Relaxed structures: Cs2ZrF4Br2

In Cs2ZrF4Br2, every Br atom was replaced by Cl or I. Each began in the structure of Cs2ZrF4Br2, and the atoms and the lattice relaxed within its symmetry.

Cs2ZrF4I2 (P4/mmm), held on the lattice of Cs2ZrF4Br2, relaxed in PBE (doubtful):
{"group": "P4/mmm", "cell": {"a": 4.518, "c": 12.335}, "sites": [["Cs", "2h", 0.5, 0.5, 0.2417], ["F", "2e", 0, 0.5, 0.5], ["F", "2g", 0, 0, 0.3364], ["I", "2f", 0, 0.5, 0], ["Zr", "1b", 0, 0, 0.5]]}
